Relaxed structures from a DFT study of gaseous W(PH3); name: (phosphine)tungsten

They can include metastable forms and fragments. An ion may have rearranged or come apart. Learned potentials proposed many of the starting structures.

The neutral form of W(PH3) (3 H, 1 P and 1 W atoms, quintet), relaxed in ωB97X-D3(BJ):
5
pbc="F F F"
W 0.664 -1.36 1.771
P -0.021 0.044 -0.057
H -1.269 0.697 0.022
H -0.157 -0.531 -1.338
H 0.784 1.151 -0.398

The cation of W(PH3) (3 H, 1 P and 1 W atoms, charge +1, sextet), relaxed in ωB97X-D3(BJ):
5
pbc="F F F"
W 0.673 -1.38 1.732
P -0.035 0.071 -0.09
H -1.289 0.682 0.067
H -0.151 -0.538 -1.349
H 0.802 1.165 -0.361

The anion of W(PH3) (3 H, 1 P and 1 W atoms, charge -1, quartet), relaxed in ωB97X-D3(BJ):
5
pbc="F F F"
W -0.535 0.836 0.416
P 0.07 -1.233 -0.586
H 1.461 -1.218 -0.241
H -1.209 1.645 1.87
H 0.214 -0.03 -1.459
